Relaxed structures from a DFT study of F at the coincidence interface of Mo(110) with Ru(0001)

They can include metastable forms and reference structures, such as a clean host or a free molecule. Learned potentials proposed many of the starting structures, and made any amorphous part.

A periodic cell (FMo89Ru64), relaxed in r2SCAN with the first 31 atoms held:
154
Lattice="-5.4571 -7.7175 0 11.8238 -2.5725 0 -0.0549 -0.0776 21.9907" pbc="T T T"
Ru -0.762 -8.306 18.39
Ru -5.352 -7.652 18.4
Ru 6.519 -7.525 18.443
Ru 1.784 -7.045 18.424
Ru 4.373 -6.079 18.427
Ru -0.421 -5.485 18.424
Ru 6.842 -4.699 18.4
Ru 9.372 -3.754 18.443
Ru 4.514 -3.25 18.439
Ru -0.374 -2.723 18.427
Ru 2.247 -1.646 18.439
Ru 4.053 -8.742 18.524
Ru -2.884 -6.584 18.488
Ru 9.046 -6.485 18.524
Ru 7.026 -2.016 18.488
Ru 2.083 -4.283 18.559
Mo -3.232 -7.916 20.695
Mo 2.267 -7.928 20.73
Mo 4.991 -7.882 20.741
Mo 7.729 -7.918 20.704
Mo -0.415 -7.815 20.73
Mo 1.317 -5.367 20.724
Mo 6.768 -5.431 20.709
Mo -1.415 -5.324 20.73
Mo 4.039 -5.251 20.724
Mo 9.545 -5.314 20.741
Mo 0.518 -2.761 20.724
Mo 5.887 -2.788 20.695
Mo 11.262 -2.821 20.709
Mo 3.181 -2.73 20.727
Mo 8.598 -2.744 20.704
Mo -2.224 -6.539 0.95
Mo 1.417 -9.114 0.951
Mo 4.141 -9.118 0.959
Mo 6.867 -9.122 0.954
Mo 0.513 -6.533 0.981
Mo 3.232 -6.533 0.966
Mo 5.961 -6.544 0.966
Mo 8.684 -6.547 0.958
Mo -0.396 -3.966 0.965
Mo 2.331 -3.96 0.97
Mo 5.06 -3.965 0.953
Mo 7.775 -3.974 0.954
Mo 10.505 -3.972 0.964
Mo 1.418 -1.388 0.952
Mo 4.151 -1.383 0.954
Mo -3.112 -7.818 3.186
Mo -0.382 -7.815 3.183
Mo 2.348 -7.821 3.186
Mo 5.076 -7.822 3.187
Mo 7.803 -7.822 3.18
Mo 6.893 -5.254 3.18
Mo -1.297 -5.245 3.185
Mo 1.44 -5.246 3.19
Mo 4.171 -5.247 3.188
Mo 9.624 -5.246 3.186
Mo 0.53 -2.672 3.182
Mo 3.261 -2.671 3.183
Mo 5.985 -2.675 3.186
Mo 8.71 -2.678 3.181
Mo 11.44 -2.675 3.177
Mo 1.456 -9.101 5.418
Mo 4.183 -9.098 5.405
Mo 6.906 -9.111 5.413
Mo -2.181 -6.528 5.417
Mo 0.548 -6.528 5.414
Mo 3.281 -6.524 5.418
Mo 6.005 -6.531 5.425
Mo 8.731 -6.53 5.405
Mo -0.356 -3.957 5.41
Mo 2.374 -3.957 5.42
Mo 5.102 -3.961 5.414
Mo 7.821 -3.955 5.412
Mo 10.549 -3.966 5.413
Mo 1.464 -1.385 5.403
Mo 4.194 -1.382 5.417
Mo -3.072 -7.811 7.634
Mo -0.35 -7.806 7.627
Mo 2.383 -7.804 7.645
Mo 5.112 -7.817 7.642
Mo 7.854 -7.804 7.632
Mo -1.253 -5.217 7.639
Mo 1.485 -5.246 7.635
Mo 6.947 -5.236 7.649
Mo 9.695 -5.195 7.596
Mo 0.599 -2.653 7.625
Mo 3.318 -2.672 7.64
Mo 11.472 -2.679 7.642
Mo 8.763 -2.639 7.623
Mo 4.213 -5.248 7.656
Mo 6.019 -2.671 7.653
F 9.999 -4.799 9.745
Mo 6.906 -9.177 9.84
Mo 0.527 -6.553 9.839
Mo 1.537 -1.422 9.845
Mo 1.499 -9.164 9.873
Mo 4.195 -9.086 9.873
Mo 6.087 -6.63 9.86
Mo 8.75 -6.555 9.878
Mo -2.228 -6.508 9.865
Mo 3.314 -6.482 9.889
Mo 2.374 -3.978 9.887
Mo 5.11 -3.993 9.887
Mo -0.22 -3.942 9.865
Mo 7.865 -3.893 9.867
Mo 4.254 -1.308 9.861
Ru 8.056 -7.753 12.028
Ru 8.597 -2.344 12.049
Ru 5.636 -8.861 12.132
Ru 0.783 -8.308 12.144
Ru -3.933 -7.842 12.097
Ru -1.314 -6.822 12.149
Ru 1.106 -5.579 12.078
Ru 3.616 -4.573 12.14
Ru 10.893 -3.814 12.135
Ru 6.16 -3.375 12.12
Ru 1.19 -2.868 12.074
Ru 3.318 -7.36 12.18
Ru 5.773 -6.004 12.186
Ru 8.285 -5.016 12.194
Ru -1.247 -4.114 12.169
Ru 3.7 -1.92 12.15
Ru 6.33 -10.291 14.201
Ru -0.763 -8.27 14.235
Ru 6.536 -7.545 14.245
Ru 1.756 -7.068 14.239
Ru -2.97 -6.59 14.236
Ru -0.477 -5.477 14.245
Ru 9.3 -3.72 14.227
Ru -0.315 -2.745 14.21
Ru 2.175 -1.622 14.239
Ru 4.047 -8.736 14.287
Ru 9.019 -6.479 14.277
Ru 4.25 -6 14.266
Ru 6.788 -4.805 14.27
Ru 2.022 -4.319 14.26
Ru 4.515 -3.268 14.252
Ru 7.015 -2.059 14.256
Ru 5.642 -8.849 16.331
Ru 0.853 -8.359 16.334
Ru -3.859 -7.881 16.291
Ru 8.125 -7.756 16.318
Ru -1.38 -6.785 16.329
Ru 5.893 -6.097 16.341
Ru 1.127 -5.604 16.296
Ru 8.407 -5.014 16.341
Ru 3.606 -4.556 16.34
Ru -1.19 -4.062 16.341
Ru 10.905 -3.844 16.337
Ru 6.098 -3.337 16.304
Ru 1.28 -2.913 16.323
Ru 8.601 -2.304 16.317
Ru 3.786 -1.84 16.307
Ru 3.351 -7.288 16.355

A periodic cell (FMo89Ru64), relaxed in r2SCAN with the first 31 atoms held:
154
Lattice="-5.4571 -7.7175 0 11.8238 -2.5725 0 -0.0549 -0.0776 21.9907" pbc="T T T"
Ru -0.762 -8.306 18.39
Ru -5.352 -7.652 18.4
Ru 6.519 -7.525 18.443
Ru 1.784 -7.045 18.424
Ru 4.373 -6.079 18.427
Ru -0.421 -5.485 18.424
Ru 6.842 -4.699 18.4
Ru 9.372 -3.754 18.443
Ru 4.514 -3.25 18.439
Ru -0.374 -2.723 18.427
Ru 2.247 -1.646 18.439
Ru 4.053 -8.742 18.524
Ru -2.884 -6.584 18.488
Ru 9.046 -6.485 18.524
Ru 7.026 -2.016 18.488
Ru 2.083 -4.283 18.559
Mo -3.232 -7.916 20.695
Mo 2.267 -7.928 20.73
Mo 4.991 -7.882 20.741
Mo 7.729 -7.918 20.704
Mo -0.415 -7.815 20.73
Mo 1.317 -5.367 20.724
Mo 6.768 -5.431 20.709
Mo -1.415 -5.324 20.73
Mo 4.039 -5.251 20.724
Mo 9.545 -5.314 20.741
Mo 0.518 -2.761 20.724
Mo 5.887 -2.788 20.695
Mo 11.262 -2.821 20.709
Mo 3.181 -2.73 20.727
Mo 8.598 -2.744 20.704
Mo 1.378 -9.142 0.948
Mo -2.265 -6.567 0.948
Mo 6.829 -9.151 0.954
Mo 4.1 -9.148 0.959
Mo 0.473 -6.562 0.983
Mo 3.194 -6.562 0.966
Mo 5.921 -6.575 0.964
Mo 8.647 -6.575 0.959
Mo -0.435 -3.993 0.965
Mo 2.289 -3.99 0.971
Mo 5.018 -3.992 0.954
Mo 7.736 -4.004 0.954
Mo 10.467 -4.002 0.964
Mo 1.379 -1.417 0.955
Mo 4.112 -1.413 0.952
Mo -3.185 -7.879 3.185
Mo -0.455 -7.871 3.183
Mo 2.27 -7.878 3.185
Mo 4.996 -7.877 3.186
Mo 7.725 -7.882 3.182
Mo -1.368 -5.305 3.185
Mo 1.362 -5.302 3.189
Mo 4.088 -5.301 3.187
Mo 6.816 -5.309 3.178
Mo 9.549 -5.308 3.186
Mo 0.455 -2.732 3.188
Mo 3.185 -2.726 3.188
Mo 5.906 -2.731 3.184
Mo 8.633 -2.735 3.182
Mo 11.361 -2.737 3.178
Mo 1.348 -9.186 5.407
Mo 4.074 -9.186 5.405
Mo 6.799 -9.188 5.416
Mo -2.294 -6.611 5.406
Mo 0.431 -6.619 5.411
Mo 3.163 -6.61 5.422
Mo 5.889 -6.619 5.413
Mo 8.621 -6.613 5.405
Mo -0.469 -4.041 5.422
Mo 2.258 -4.037 5.417
Mo 4.992 -4.045 5.409
Mo 7.711 -4.045 5.416
Mo 10.437 -4.047 5.412
Mo 1.34 -1.462 5.411
Mo 4.07 -1.475 5.423
Mo -3.216 -7.91 7.631
Mo -0.501 -7.938 7.649
Mo 2.233 -7.93 7.639
Mo 4.952 -7.922 7.633
Mo 7.694 -7.924 7.64
Mo -1.404 -5.36 7.64
Mo 6.798 -5.373 7.633
Mo 9.519 -5.365 7.631
Mo 1.333 -5.346 7.634
Mo 4.06 -5.342 7.643
Mo 0.425 -2.773 7.643
Mo 5.891 -2.77 7.63
Mo 8.608 -2.781 7.641
Mo 11.308 -2.774 7.634
Mo 3.184 -2.733 7.618
Mo 0.343 -6.75 9.835
Mo 5.021 -4.153 9.845
Mo 1.221 -1.474 9.846
Mo 6.762 -9.26 9.857
Mo 4.035 -9.178 9.877
Mo -2.403 -6.7 9.868
Mo 5.852 -6.734 9.865
Mo 3.084 -6.609 9.866
Mo 8.64 -6.646 9.875
Mo 2.172 -4.154 9.876
Mo -0.446 -4.121 9.864
Mo 7.656 -4.105 9.858
Mo 10.345 -4.123 9.867
F 3.445 -2.38 9.85
Mo 6.764 -1.598 9.87
Ru 1.169 -5.572 12.024
Ru 0.854 -8.255 12.131
Ru -3.802 -7.869 12.079
Ru 8.092 -7.76 12.072
Ru -1.255 -6.761 12.13
Ru 3.672 -4.562 12.128
Ru 6.119 -3.307 12.078
Ru 1.287 -2.875 12.126
Ru 8.622 -2.347 12.075
Ru 5.655 -8.82 12.159
Ru 3.474 -7.299 12.176
Ru 5.9 -5.969 12.19
Ru 8.432 -4.998 12.161
Ru -1.229 -3.972 12.173
Ru 3.875 -1.743 12.173
Ru -0.787 -1.24 12.193
Ru -0.694 -8.209 14.228
Ru 1.831 -7.048 14.23
Ru -2.93 -6.568 14.246
Ru -0.443 -5.44 14.229
Ru 4.54 -3.221 14.213
Ru 7.054 -2.052 14.246
Ru 2.262 -1.609 14.212
Ru 6.403 -10.234 14.256
Ru 4.074 -8.724 14.288
Ru 6.577 -7.528 14.253
Ru 9.055 -6.458 14.287
Ru 4.32 -5.955 14.261
Ru 6.854 -4.767 14.256
Ru 2.055 -4.321 14.251
Ru 9.347 -3.698 14.254
Ru -0.241 -2.73 14.262
Ru 5.655 -8.83 16.342
Ru 0.884 -8.342 16.325
Ru -3.817 -7.883 16.293
Ru 8.151 -7.745 16.329
Ru 3.377 -7.271 16.349
Ru -1.348 -6.765 16.324
Ru 5.925 -6.073 16.334
Ru 1.152 -5.598 16.289
Ru 8.428 -5.003 16.343
Ru 3.633 -4.536 16.331
Ru -1.168 -4.056 16.349
Ru 6.112 -3.328 16.291
Ru 1.326 -2.905 16.33
Ru 8.619 -2.287 16.33
Ru 3.821 -1.822 16.309
Ru -0.888 -1.256 16.334

A periodic cell (FMo90Ru64), relaxed in r2SCAN with the first 31 atoms held:
155
Lattice="-5.4571 -7.7175 0 11.8238 -2.5725 0 -0.0549 -0.0776 21.9907" pbc="T T T"
Ru -0.762 -8.306 18.39
Ru -5.352 -7.652 18.4
Ru 6.519 -7.525 18.443
Ru 1.784 -7.045 18.424
Ru 4.373 -6.079 18.427
Ru -0.421 -5.485 18.424
Ru 6.842 -4.699 18.4
Ru 9.372 -3.754 18.443
Ru 4.514 -3.25 18.439
Ru -0.374 -2.723 18.427
Ru 2.247 -1.646 18.439
Ru 4.053 -8.742 18.524
Ru -2.884 -6.584 18.488
Ru 9.046 -6.485 18.524
Ru 7.026 -2.016 18.488
Ru 2.083 -4.283 18.559
Mo -3.232 -7.916 20.695
Mo 2.267 -7.928 20.73
Mo 4.991 -7.882 20.741
Mo 7.729 -7.918 20.704
Mo -0.415 -7.815 20.73
Mo 1.317 -5.367 20.724
Mo 6.768 -5.431 20.709
Mo -1.415 -5.324 20.73
Mo 4.039 -5.251 20.724
Mo 9.545 -5.314 20.741
Mo 0.518 -2.761 20.724
Mo 5.887 -2.788 20.695
Mo 11.262 -2.821 20.709
Mo 3.181 -2.73 20.727
Mo 8.598 -2.744 20.704
Mo 1.404 -9.116 0.939
Mo 4.129 -9.122 0.948
Mo 6.857 -9.123 0.943
Mo -2.238 -6.54 0.94
Mo 5.046 -3.966 0.942
Mo 7.761 -3.976 0.942
Mo 1.406 -1.387 0.943
Mo 4.139 -1.386 0.943
Mo 0.499 -6.534 0.971
Mo 3.22 -6.534 0.957
Mo 5.949 -6.548 0.955
Mo 8.674 -6.547 0.951
Mo -0.407 -3.968 0.956
Mo 2.317 -3.959 0.962
Mo 10.496 -3.973 0.956
Mo -3.134 -7.827 3.169
Mo -0.404 -7.822 3.165
Mo 2.324 -7.824 3.166
Mo 5.049 -7.826 3.168
Mo 7.778 -7.829 3.166
Mo -1.318 -5.252 3.169
Mo 1.418 -5.252 3.172
Mo 6.865 -5.255 3.158
Mo 9.598 -5.254 3.161
Mo 4.142 -5.249 3.168
Mo 0.507 -2.677 3.173
Mo 3.234 -2.676 3.166
Mo 5.959 -2.679 3.167
Mo 8.686 -2.682 3.161
Mo 11.414 -2.684 3.161
Mo 1.428 -9.111 5.38
Mo 4.148 -9.105 5.381
Mo 6.88 -9.113 5.39
Mo -2.216 -6.54 5.386
Mo 0.515 -6.535 5.389
Mo 3.242 -6.531 5.396
Mo 5.965 -6.536 5.387
Mo 8.697 -6.536 5.381
Mo -0.394 -3.959 5.379
Mo 2.335 -3.958 5.402
Mo 5.057 -3.965 5.385
Mo 7.795 -3.97 5.373
Mo 10.513 -3.963 5.388
Mo 1.422 -1.388 5.388
Mo 4.153 -1.39 5.397
Mo -3.123 -7.814 7.616
Mo -0.369 -7.823 7.589
Mo 2.351 -7.818 7.612
Mo 5.067 -7.821 7.601
Mo 7.792 -7.821 7.592
Mo 6.882 -5.257 7.601
Mo -1.294 -5.231 7.596
Mo 1.432 -5.235 7.62
Mo 4.163 -5.247 7.624
Mo 9.608 -5.243 7.595
Mo 0.508 -2.669 7.609
Mo 3.252 -2.668 7.632
Mo 6.013 -2.704 7.567
Mo 8.702 -2.669 7.608
Mo 11.414 -2.663 7.6
Mo 4.399 -1.476 9.721
Mo 1.48 -9.166 9.841
Mo 6.876 -9.093 9.82
Mo 0.514 -6.571 9.815
Mo 6.008 -6.629 9.844
Mo 8.74 -6.488 9.83
Mo -2.146 -6.331 9.767
Mo 7.761 -3.97 9.819
Mo 1.225 -1.471 9.81
Mo 4.185 -9.058 9.858
Mo 3.261 -6.465 9.865
Mo 2.328 -3.97 9.891
Mo 5.066 -3.992 9.867
Mo 10.411 -3.96 9.857
Mo -0.33 -3.937 9.882
F -2.528 -8.202 10.748
Ru 8.1 -7.8 12
Ru 1.143 -5.576 12.04
Ru 8.623 -2.371 12.017
Ru 0.759 -8.292 12.12
Ru 8.375 -5.016 12.142
Ru 3.652 -4.615 12.144
Ru 6.183 -3.381 12.12
Ru 1.288 -2.879 12.117
Ru 5.632 -8.863 12.166
Ru -4.131 -7.814 12.222
Ru 3.344 -7.355 12.158
Ru -1.257 -6.67 12.224
Ru 5.829 -6.036 12.187
Ru -1.242 -4.046 12.163
Ru 3.862 -2.043 12.223
Ru -0.891 -1.299 12.252
Ru -0.743 -8.259 14.236
Ru 1.775 -7.076 14.228
Ru -2.97 -6.588 14.236
Ru -0.448 -5.449 14.246
Ru 7.036 -2.06 14.241
Ru 2.211 -1.623 14.241
Ru 6.328 -10.255 14.299
Ru 4.039 -8.736 14.288
Ru 6.556 -7.544 14.252
Ru 9.029 -6.471 14.286
Ru 4.275 -6.019 14.264
Ru 6.828 -4.813 14.25
Ru 2.044 -4.331 14.275
Ru 9.297 -3.725 14.265
Ru 4.557 -3.3 14.258
Ru -0.269 -2.771 14.268
Ru 0.858 -8.36 16.325
Ru -3.836 -7.885 16.312
Ru 8.136 -7.76 16.319
Ru -1.369 -6.781 16.332
Ru 5.907 -6.092 16.344
Ru 1.139 -5.61 16.301
Ru 8.409 -5.019 16.348
Ru 3.624 -4.565 16.342
Ru 10.907 -3.852 16.349
Ru 6.12 -3.344 16.306
Ru 1.309 -2.914 16.335
Ru 8.602 -2.299 16.329
Ru 3.803 -1.842 16.309
Ru 5.629 -8.828 16.351
Ru 3.356 -7.291 16.357
Ru -1.188 -4.067 16.353

A periodic cell (FMo90Ru64), relaxed in r2SCAN with the first 31 atoms held:
155
Lattice="-5.4571 -7.7175 0 11.8238 -2.5725 0 -0.0549 -0.0776 21.9907" pbc="T T T"
Ru -0.762 -8.306 18.39
Ru -5.352 -7.652 18.4
Ru 6.519 -7.525 18.443
Ru 1.784 -7.045 18.424
Ru 4.373 -6.079 18.427
Ru -0.421 -5.485 18.424
Ru 6.842 -4.699 18.4
Ru 9.372 -3.754 18.443
Ru 4.514 -3.25 18.439
Ru -0.374 -2.723 18.427
Ru 2.247 -1.646 18.439
Ru 4.053 -8.742 18.524
Ru -2.884 -6.584 18.488
Ru 9.046 -6.485 18.524
Ru 7.026 -2.016 18.488
Ru 2.083 -4.283 18.559
Mo -3.232 -7.916 20.695
Mo 2.267 -7.928 20.73
Mo 4.991 -7.882 20.741
Mo 7.729 -7.918 20.704
Mo -0.415 -7.815 20.73
Mo 1.317 -5.367 20.724
Mo 6.768 -5.431 20.709
Mo -1.415 -5.324 20.73
Mo 4.039 -5.251 20.724
Mo 9.545 -5.314 20.741
Mo 0.518 -2.761 20.724
Mo 5.887 -2.788 20.695
Mo 11.262 -2.821 20.709
Mo 3.181 -2.73 20.727
Mo 8.598 -2.744 20.704
Mo 1.411 -9.111 0.942
Mo 4.135 -9.115 0.948
Mo 6.862 -9.119 0.943
Mo -2.234 -6.536 0.94
Mo 5.051 -3.961 0.944
Mo 7.768 -3.971 0.944
Mo 1.409 -1.385 0.943
Mo 4.143 -1.381 0.944
Mo 0.505 -6.531 0.97
Mo 3.224 -6.53 0.957
Mo 5.953 -6.543 0.955
Mo 8.678 -6.542 0.95
Mo -0.402 -3.965 0.955
Mo 2.322 -3.957 0.961
Mo 10.499 -3.967 0.957
Mo -3.124 -7.819 3.171
Mo -0.395 -7.814 3.165
Mo 2.332 -7.816 3.168
Mo 5.058 -7.816 3.168
Mo 7.788 -7.82 3.165
Mo -1.306 -5.244 3.164
Mo 1.424 -5.243 3.174
Mo 4.153 -5.24 3.169
Mo 6.875 -5.245 3.163
Mo 9.61 -5.247 3.163
Mo 0.517 -2.669 3.169
Mo 3.245 -2.668 3.167
Mo 5.964 -2.667 3.167
Mo 8.695 -2.672 3.168
Mo 11.425 -2.675 3.161
Mo 1.434 -9.093 5.393
Mo 4.163 -9.094 5.379
Mo 6.893 -9.099 5.386
Mo -2.195 -6.529 5.383
Mo 0.524 -6.523 5.389
Mo 3.254 -6.518 5.398
Mo 5.979 -6.524 5.387
Mo 8.717 -6.525 5.375
Mo 10.534 -3.953 5.388
Mo -0.382 -3.946 5.387
Mo 2.348 -3.948 5.4
Mo 5.07 -3.95 5.394
Mo 7.8 -3.947 5.37
Mo 1.44 -1.382 5.388
Mo 4.166 -1.378 5.403
Mo -3.101 -7.811 7.619
Mo -0.376 -7.802 7.604
Mo 2.356 -7.794 7.615
Mo 5.099 -7.804 7.593
Mo 7.841 -7.818 7.575
Mo -1.28 -5.23 7.61
Mo 1.428 -5.218 7.592
Mo 4.174 -5.226 7.636
Mo 6.926 -5.222 7.574
Mo 9.648 -5.228 7.587
Mo 0.543 -2.657 7.629
Mo 3.267 -2.658 7.632
Mo 5.994 -2.658 7.626
Mo 8.721 -2.655 7.589
Mo 11.466 -2.666 7.596
Mo 6.255 -6.451 9.728
Mo 4.171 -9.208 9.759
Mo 6.962 -9.126 9.81
Mo 0.492 -6.558 9.827
Mo 8.801 -6.473 9.823
Mo 3.106 -6.389 9.808
Mo 7.814 -3.929 9.833
Mo 1.473 -9.142 9.866
Mo -2.243 -6.513 9.852
Mo 5.08 -3.973 9.871
Mo -0.304 -3.932 9.857
Mo 2.337 -3.942 9.874
Mo 10.472 -3.947 9.851
Mo 1.451 -1.392 9.884
Mo 4.234 -1.298 9.852
F 4.686 -7.389 10.76
Ru 8.007 -7.734 11.969
Ru 8.637 -2.334 12.029
Ru -3.899 -7.835 12.125
Ru 1.105 -5.574 12.077
Ru 8.381 -4.993 12.141
Ru 3.657 -4.628 12.118
Ru -1.265 -4.095 12.148
Ru 6.167 -3.346 12.103
Ru 1.252 -2.935 12.137
Ru 3.71 -1.951 12.135
Ru 5.727 -9.051 12.203
Ru 0.746 -8.317 12.152
Ru -1.333 -6.831 12.151
Ru -0.815 -1.345 12.222
Ru 3.107 -7.304 12.292
Ru 5.925 -5.945 12.256
Ru -0.773 -8.284 14.242
Ru 6.55 -7.571 14.232
Ru -2.958 -6.579 14.245
Ru -0.486 -5.484 14.24
Ru 9.319 -3.721 14.249
Ru 4.524 -3.28 14.246
Ru 4.064 -8.743 14.268
Ru -5.443 -7.725 14.288
Ru 1.703 -7.059 14.275
Ru 9.024 -6.473 14.281
Ru 4.265 -6.006 14.265
Ru 6.837 -4.781 14.252
Ru 2.04 -4.334 14.268
Ru -0.29 -2.795 14.275
Ru 7.033 -2.062 14.25
Ru 2.196 -1.642 14.257
Ru 5.639 -8.841 16.346
Ru 0.848 -8.37 16.338
Ru -3.828 -7.888 16.312
Ru 8.122 -7.752 16.314
Ru -1.373 -6.787 16.336
Ru 5.908 -6.096 16.338
Ru 1.123 -5.594 16.318
Ru 8.413 -5.017 16.344
Ru 3.619 -4.566 16.336
Ru 10.911 -3.854 16.346
Ru 6.11 -3.342 16.302
Ru 1.297 -2.924 16.345
Ru 8.611 -2.297 16.318
Ru 3.793 -1.849 16.313
Ru 3.356 -7.294 16.355
Ru -1.197 -4.077 16.353

A periodic cell (FMo89Ru64), relaxed in r2SCAN with the first 31 atoms held:
154
Lattice="-5.4571 -7.7175 0 11.8238 -2.5725 0 -0.0549 -0.0776 21.9907" pbc="T T T"
Ru -0.762 -8.306 18.39
Ru -5.352 -7.652 18.4
Ru 6.519 -7.525 18.443
Ru 1.784 -7.045 18.424
Ru 4.373 -6.079 18.427
Ru -0.421 -5.485 18.424
Ru 6.842 -4.699 18.4
Ru 9.372 -3.754 18.443
Ru 4.514 -3.25 18.439
Ru -0.374 -2.723 18.427
Ru 2.247 -1.646 18.439
Ru 4.053 -8.742 18.524
Ru -2.884 -6.584 18.488
Ru 9.046 -6.485 18.524
Ru 7.026 -2.016 18.488
Ru 2.083 -4.283 18.559
Mo -3.232 -7.916 20.695
Mo 2.267 -7.928 20.73
Mo 4.991 -7.882 20.741
Mo 7.729 -7.918 20.704
Mo -0.415 -7.815 20.73
Mo 1.317 -5.367 20.724
Mo 6.768 -5.431 20.709
Mo -1.415 -5.324 20.73
Mo 4.039 -5.251 20.724
Mo 9.545 -5.314 20.741
Mo 0.518 -2.761 20.724
Mo 5.887 -2.788 20.695
Mo 11.262 -2.821 20.709
Mo 3.181 -2.73 20.727
Mo 8.598 -2.744 20.704
Mo 1.376 -9.125 0.948
Mo -2.265 -6.552 0.948
Mo 4.114 -1.398 0.949
Mo 4.1 -9.132 0.958
Mo 6.827 -9.132 0.951
Mo 5.921 -6.558 0.964
Mo 8.646 -6.558 0.955
Mo 0.471 -6.545 0.979
Mo 3.192 -6.544 0.964
Mo -0.436 -3.979 0.964
Mo 2.289 -3.973 0.97
Mo 5.016 -3.975 0.952
Mo 7.734 -3.986 0.952
Mo 10.467 -3.985 0.962
Mo 1.379 -1.4 0.955
Mo 7.724 -7.856 3.181
Mo -3.185 -7.85 3.178
Mo -0.461 -7.841 3.183
Mo 2.27 -7.847 3.183
Mo 4.992 -7.845 3.184
Mo -1.37 -5.272 3.184
Mo 1.363 -5.273 3.186
Mo 4.089 -5.27 3.186
Mo 6.811 -5.277 3.173
Mo 9.544 -5.275 3.176
Mo 0.453 -2.701 3.187
Mo 3.179 -2.696 3.186
Mo 5.903 -2.698 3.185
Mo 8.631 -2.703 3.178
Mo 11.364 -2.705 3.178
Mo 1.342 -9.141 5.408
Mo 4.07 -9.137 5.409
Mo 6.796 -9.146 5.405
Mo -2.294 -6.568 5.413
Mo 0.442 -6.569 5.41
Mo 3.157 -6.56 5.426
Mo 5.882 -6.57 5.413
Mo 8.606 -6.568 5.387
Mo -0.468 -3.997 5.404
Mo 2.259 -3.995 5.419
Mo 4.982 -3.995 5.409
Mo 7.697 -3.99 5.405
Mo 10.434 -3.992 5.394
Mo 1.34 -1.425 5.415
Mo 4.076 -1.422 5.423
Mo 9.506 -5.298 7.541
Mo -3.222 -7.872 7.629
Mo -0.483 -7.854 7.62
Mo 2.245 -7.858 7.644
Mo 4.962 -7.869 7.629
Mo 7.69 -7.87 7.626
Mo -1.397 -5.295 7.622
Mo 6.766 -5.294 7.636
Mo 0.418 -2.716 7.642
Mo 3.149 -2.718 7.649
Mo 5.872 -2.712 7.648
Mo 8.594 -2.71 7.634
Mo 11.318 -2.731 7.639
Mo 1.301 -5.263 7.655
Mo 4.054 -5.283 7.661
Mo 8.632 -6.578 9.745
Mo -2.395 -6.631 9.836
Mo 0.384 -6.591 9.834
Mo 10.355 -4.108 9.76
Mo 7.69 -4.033 9.832
Mo 1.348 -9.199 9.871
Mo 6.757 -9.194 9.851
Mo 4.067 -9.113 9.883
Mo 5.875 -6.685 9.871
Mo 3.111 -6.516 9.87
Mo 2.172 -4.02 9.905
Mo 4.932 -3.994 9.893
Mo 1.334 -1.472 9.869
Mo 4.114 -1.35 9.851
F -1.113 -3.687 10.195
Ru 8.119 -7.757 11.995
Ru 1.196 -5.63 12.042
Ru 0.841 -8.289 12.149
Ru -3.841 -7.849 12.11
Ru -1.27 -6.794 12.111
Ru 8.433 -5 12.142
Ru 3.663 -4.587 12.13
Ru 6.19 -3.371 12.104
Ru 1.311 -2.88 12.134
Ru 8.626 -2.353 12.055
Ru 5.686 -8.836 12.16
Ru 3.427 -7.328 12.176
Ru 5.9 -5.998 12.191
Ru 3.803 -1.908 12.183
Ru -0.778 -1.277 12.158
Ru -1.128 -4.044 12.253
Ru -0.708 -8.246 14.234
Ru -5.429 -7.684 14.242
Ru 6.599 -7.535 14.243
Ru 1.822 -7.071 14.247
Ru -2.92 -6.578 14.231
Ru -0.419 -5.492 14.229
Ru -2.752 -3.9 14.245
Ru 9.359 -3.711 14.24
Ru 7.06 -2.065 14.244
Ru 4.088 -8.741 14.285
Ru 4.319 -5.99 14.255
Ru 6.87 -4.794 14.256
Ru 2.064 -4.332 14.267
Ru 4.568 -3.275 14.256
Ru -0.232 -2.741 14.259
Ru 2.238 -1.624 14.257
Ru 5.667 -8.837 16.338
Ru 0.883 -8.36 16.331
Ru -3.823 -7.875 16.298
Ru 8.162 -7.746 16.312
Ru 3.383 -7.285 16.349
Ru -1.352 -6.777 16.321
Ru 5.93 -6.086 16.337
Ru 1.157 -5.611 16.299
Ru 8.438 -5.017 16.334
Ru 3.636 -4.556 16.337
Ru -1.16 -4.068 16.348
Ru 6.131 -3.341 16.302
Ru 1.323 -2.918 16.338
Ru 8.626 -2.3 16.324
Ru 3.823 -1.837 16.309
Ru -0.889 -1.263 16.335
